Relaxed surfaces of Ca4NiO6 (R-3c)

Miller indices refer to the conventional cell with roughly a = 9.2 Å, c = 11.0 Å. A slab's termination, or an adsorbate's site, needn't be the most stable one. Unless it was free, the lattice is the bulk crystal's, which may come from another functional.

A (10-11) slab (32 Ca, 8 Ni and 48 O atoms), relaxed in r2SCAN:
88
Lattice="6.4181 0 0 0.0476 12.8361 0 0 0 27.856" pbc="T T F"
Ni 3.736 10.455 7.619
O 0.032 2.46 7.749
O 5.294 9.766 7.769
O 3.158 12.047 7.821
O 3.348 6.197 8.064
Ca 1.472 0.909 8.403
Ca 1.552 7.183 8.355
Ca 4.73 7.735 8.725
O 2.788 9.408 8.655
Ca 4.778 1.517 8.76
O 6.124 5.953 8.879
O 6.008 12.432 9.001
Ca 0.887 3.919 9.139
Ca 0.654 10.451 9.197
O 2.915 2.696 9.319
Ca 3.968 4.886 9.758
Ca 3.964 11.421 10.138
O 0.439 8.26 10.151
O 0.324 1.803 10.345
O 1.826 5.95 10.395
O 1.82 12.354 10.397
Ni 6.438 6.424 10.671
Ni 6.378 0.026 10.772
O 4.606 6.959 10.934
O 4.579 0.525 11.076
O 6.02 4.634 11.147
O 6.021 11.029 11.225
Ca 2.483 1.674 11.44
Ca 2.406 7.958 11.589
O 3.48 10.058 12.007
O 3.518 3.715 12.16
Ca 5.592 8.855 12.216
Ca 5.581 2.469 12.28
Ca 1.545 4.83 12.371
Ca 1.553 11.233 12.38
O 0.415 6.823 12.515
O 0.4 0.393 12.593
Ca 4.788 5.67 13.07
Ca 4.834 12.097 13.225
O 3.658 7.803 13.547
O 1.381 9.255 13.497
O 3.625 1.451 13.582
O 1.357 2.91 13.566
Ni 3.206 9.632 13.892
Ni 3.188 3.276 13.964
O 2.736 5.105 14.309
O 5.038 9.998 14.29
O 2.769 11.457 14.274
O 5.014 3.653 14.359
Ca 1.56 0.81 14.631
Ca 1.606 7.238 14.786
O 5.979 6.085 15.341
O 5.994 12.515 15.263
Ca 4.841 1.674 15.476
Ca 4.85 8.078 15.485
Ca 0.803 4.053 15.641
Ca 0.814 10.439 15.576
O 2.877 9.193 15.696
O 2.914 2.85 15.849
Ca 3.988 4.95 16.267
Ca 3.912 11.234 16.416
O 0.373 1.879 16.631
O 0.374 8.274 16.709
O 1.815 12.382 16.78
O 1.788 5.949 16.922
Ni 6.387 0.045 17.084
Ni 6.375 6.484 17.185
O 4.574 0.554 17.459
O 4.568 6.958 17.461
O 6.07 11.105 17.511
Ca 2.431 1.487 17.718
O 5.955 4.648 17.705
Ca 2.426 8.022 18.098
O 3.479 10.212 18.537
Ca 5.74 2.457 18.659
Ca 5.508 8.989 18.717
O 0.386 0.476 18.855
O 0.271 6.955 18.977
Ca 1.664 5.173 19.131
Ca 1.616 11.391 19.096
O 3.607 3.5 19.201
Ca 4.842 5.725 19.502
Ca 4.922 11.999 19.453
O 3.047 6.711 19.792
O 3.236 0.861 20.035
O 1.1 3.142 20.087
O 6.362 10.448 20.107
Ni 2.658 2.453 20.237
